Relaxed structures: I4/mmm TiH2(101) on C2/c BiVO4(11-1)

8 cells of TiH2(101) on 2 of BiVO4(11-1), with [10-1] along [101]; the film is strained by −1.0% and −2.5% in the plane and +1.6% along its normal. The learned potential PET-MAD placed the film on the substrate, for up to three pairs of terminations. DFT then relaxed up to 6 Å on each side of the interface, with the rest of the substrate held and the rest of the film rigid, and the same atoms of each slab alone.

The interface (16 Bi, 64 H, 64 O, 32 Ti and 16 V atoms), relaxed in r2SCAN+rVV10:
192
Lattice="5.1177 0 0 -0.0016 12.6431 0 0 0 43.2" pbc="T T F"
O 0.85 4.453 7.442
O 3.408 10.774 7.442
Bi 5.084 0.012 7.663
Bi 2.524 6.333 7.663
O 4.489 2.168 7.845
O 1.929 8.49 7.845
O 1.833 1.114 8.3
O 4.391 7.436 8.3
V 5.01 3.641 8.511
V 2.45 9.962 8.511
O 3.582 4.681 8.798
O 1.023 11.002 8.798
O 1.437 6.241 9.513
O 3.995 12.562 9.513
V 2.586 0.969 9.8
V 0.026 7.29 9.8
O 0.704 3.413 10.055
O 3.262 9.735 10.055
O 3.255 2.368 10.569
O 0.695 8.69 10.569
O 1.401 0.374 10.832
O 3.959 6.695 10.832
Bi 2.519 4.568 10.902
Bi 5.077 10.89 10.902
Bi 5.099 2.014 12.134
Bi 2.539 8.335 12.134
O 1.248 6.221 12.272
O 3.806 12.543 12.272
O 4.398 4.277 12.486
O 1.838 10.598 12.486
O 1.839 3.327 12.905
O 4.397 9.649 12.905
V 0.003 5.631 13.284
V 2.561 11.953 13.284
O 1.292 0.441 13.563
O 3.85 6.762 13.563
O 3.833 1.874 14.165
O 1.273 8.196 14.165
V 2.562 3.005 14.444
V 0.002 9.327 14.444
O 0.726 5.309 14.822
O 3.284 11.631 14.822
O 3.285 4.359 15.242
O 0.725 10.681 15.242
O 1.291 2.45 15.468
O 3.849 8.772 15.468
Bi 0.003 0.347 15.619
Bi 2.561 6.668 15.619
Bi 0.002 4.034 16.783
Bi 2.56 10.355 16.783
O 3.832 1.93 16.933
O 1.272 8.252 16.933
O 1.838 0.021 17.16
O 4.396 6.343 17.16
O 1.837 5.393 17.58
O 4.395 11.714 17.58
V 2.561 1.375 17.958
V 0.001 7.697 17.958
O 1.29 2.506 18.237
O 3.848 8.828 18.237
O 3.831 3.94 18.839
O 1.271 10.261 18.839
V 2.56 5.071 19.118
V 0 11.393 19.118
O 3.284 1.054 19.496
O 0.724 7.375 19.496
O 3.228 6.415 19.948
O 0.716 0.061 19.951
O 1.337 4.434 20.133
O 3.799 10.86 20.14
Bi 0.075 2.45 20.247
Bi 2.579 8.795 20.289
Bi 0.02 6.218 21.413
Bi 2.618 12.34 21.536
O 1.323 10.346 21.613
O 4.032 3.922 21.664
O 4.349 8.398 21.742
O 1.768 2.211 21.868
O 1.69 7.528 22.435
V 2.585 3.566 22.531
V 0.017 9.713 22.605
O 4.381 0.937 22.815
O 1.608 4.975 22.794
O 3.919 10.866 22.838
O 3.983 6.14 23.453
V 2.432 6.833 23.84
O 3.119 3.239 24.117
O 0.622 9.459 24.153
V 4.47 0.993 24.5
Bi 5.003 4.383 24.591
Bi 2.106 11.143 24.65
O 2.97 8.114 24.849
O 2.908 0.809 25.25
O 0.362 2.261 25.208
O 0.129 12.203 25.203
O 1.673 6.064 25.324
H 3.761 5.833 26.487
H 0.767 7.63 26.534
Ti 2.671 7.424 26.625
H 3.615 2.689 26.693
H 1.235 4.159 26.684
H 3.615 9.101 26.675
H 0.947 10.334 26.709
H 3.562 11.93 26.829
H 1.099 0.977 26.869
Ti 2.856 0.999 27.222
Ti 0.31 2.604 27.207
Ti 0.368 5.854 27.151
Ti 0.227 12.042 27.222
Ti 2.948 4.266 27.393
Ti 2.637 10.483 27.448
Ti 0.1 8.929 27.56
H 4.587 1.018 27.923
H 2.102 5.926 27.886
H 4.383 7.292 27.917
H 2.067 2.629 27.959
H 4.703 4.245 27.966
H 1.943 8.796 27.96
H 1.945 12.109 28.011
H 4.448 10.539 28.06
H 0.312 5.771 29.139
H 2.851 1.009 29.222
H 0.321 2.588 29.201
H 2.884 4.195 29.233
H 0.261 12.089 29.24
H 2.837 7.321 29.269
H 2.82 10.5 29.328
H 0.273 8.894 29.363
Ti 4.593 1.03 29.889
Ti 2.058 2.592 29.894
Ti 4.643 4.184 29.874
Ti 2.032 5.767 29.874
Ti 4.563 7.292 29.888
Ti 2.061 8.872 29.918
Ti 2.005 12.099 29.928
Ti 4.579 10.507 29.953
H 1.23 1.036 30.577
H 3.816 2.614 30.577
H 1.262 4.173 30.575
H 3.793 5.72 30.576
H 1.215 7.311 30.577
H 3.802 8.895 30.603
H 1.232 10.484 30.6
H 3.778 12.098 30.58
H 4.674 1.001 31.837
H 2.115 2.581 31.837
H 4.674 4.161 31.837
H 2.115 5.742 31.837
H 4.673 7.322 31.837
H 2.114 8.903 31.837
H 4.673 10.483 31.837
H 2.114 12.063 31.837
Ti 1.319 1.002 32.497
Ti 3.878 2.583 32.497
Ti 1.319 4.163 32.497
Ti 3.877 5.744 32.497
Ti 1.318 7.324 32.497
Ti 3.877 8.904 32.497
Ti 1.318 10.485 32.497
Ti 3.877 12.065 32.497
H 3.081 1.001 33.188
H 0.522 2.582 33.188
H 3.081 4.162 33.188
H 0.522 5.742 33.188
H 3.081 7.323 33.188
H 0.522 8.903 33.188
H 3.08 10.484 33.188
H 0.521 12.064 33.188
H 1.4 1.002 34.411
H 3.959 2.583 34.411
H 1.4 4.163 34.411
H 3.958 5.743 34.411
H 1.399 7.324 34.411
H 3.958 8.904 34.411
H 1.399 10.485 34.411
H 3.957 12.065 34.411
Ti 3.159 1.002 35.036
Ti 0.6 2.582 35.036
Ti 3.159 4.163 35.036
Ti 0.6 5.743 35.036
Ti 3.159 7.323 35.036
Ti 0.599 8.904 35.036
Ti 3.158 10.484 35.036
Ti 0.599 12.065 35.036
H 4.892 1.006 35.844
H 2.333 2.586 35.844
H 4.891 4.167 35.844
H 2.332 5.747 35.844
H 4.891 7.327 35.844
H 2.332 8.908 35.844
H 4.891 10.488 35.844
H 2.331 12.068 35.844

The strained slab of I4/mmm TiH2(101) alone (64 H and 32 Ti atoms), relaxed in r2SCAN+rVV10:
96
Lattice="5.1177 0 0 -0.0016 12.6431 0 0 0 22.4" pbc="T T F"
H 0.977 1.027 6.424
H 3.536 2.607 6.424
H 0.977 4.188 6.424
H 3.535 5.768 6.424
H 0.976 7.348 6.424
H 3.535 8.929 6.424
H 0.976 10.509 6.424
H 3.534 12.089 6.424
Ti 2.709 1.027 7.295
Ti 0.15 2.607 7.295
Ti 2.709 4.188 7.295
Ti 0.15 5.768 7.295
Ti 2.709 7.348 7.295
Ti 0.149 8.929 7.295
Ti 2.708 10.509 7.295
Ti 0.149 12.089 7.295
H 4.471 1.027 7.926
H 1.912 2.607 7.926
H 4.471 4.188 7.926
H 1.912 5.768 7.926
H 4.47 7.348 7.926
H 1.911 8.929 7.926
H 4.47 10.509 7.926
H 1.911 12.09 7.926
H 2.793 1.028 9.178
H 0.234 2.608 9.178
H 2.793 4.188 9.178
H 0.234 5.769 9.178
H 2.793 7.349 9.178
H 0.234 8.93 9.178
H 2.792 10.51 9.178
H 0.233 12.09 9.178
Ti 4.554 1.028 9.893
Ti 1.995 2.608 9.893
Ti 4.554 4.189 9.893
Ti 1.995 5.769 9.893
Ti 4.553 7.349 9.893
Ti 1.994 8.93 9.893
Ti 4.553 10.51 9.893
Ti 1.994 12.091 9.893
H 1.199 1.028 10.564
H 3.758 2.608 10.564
H 1.199 4.189 10.564
H 3.758 5.769 10.564
H 1.198 7.349 10.564
H 3.757 8.93 10.564
H 1.198 10.51 10.564
H 3.756 12.091 10.564
H 4.668 1.028 11.819
H 2.109 2.608 11.819
H 4.667 4.188 11.819
H 2.108 5.769 11.819
H 4.667 7.349 11.819
H 2.108 8.93 11.819
H 4.667 10.51 11.819
H 2.107 12.09 11.819
Ti 1.313 1.03 12.479
Ti 3.872 2.61 12.479
Ti 1.313 4.19 12.479
Ti 3.871 5.771 12.479
Ti 1.312 7.351 12.479
Ti 3.871 8.931 12.479
Ti 1.312 10.512 12.479
Ti 3.87 12.092 12.479
H 3.075 1.028 13.17
H 0.516 2.609 13.17
H 3.075 4.189 13.17
H 0.516 5.769 13.17
H 3.074 7.35 13.17
H 0.515 8.93 13.17
H 3.074 10.511 13.17
H 0.515 12.091 13.17
H 1.394 1.029 14.393
H 3.952 2.61 14.393
H 1.393 4.19 14.393
H 3.952 5.77 14.393
H 1.393 7.351 14.393
H 3.951 8.931 14.393
H 1.392 10.511 14.393
H 3.951 12.092 14.393
Ti 3.153 1.029 15.018
Ti 0.594 2.609 15.018
Ti 3.153 4.189 15.018
Ti 0.594 5.77 15.018
Ti 3.152 7.35 15.018
Ti 0.593 8.931 15.018
Ti 3.152 10.511 15.018
Ti 0.593 12.091 15.018
H 4.885 1.033 15.826
H 2.326 2.613 15.826
H 4.885 4.194 15.826
H 2.326 5.774 15.826
H 4.885 7.354 15.826
H 2.325 8.935 15.826
H 4.884 10.515 15.826
H 2.325 12.095 15.826
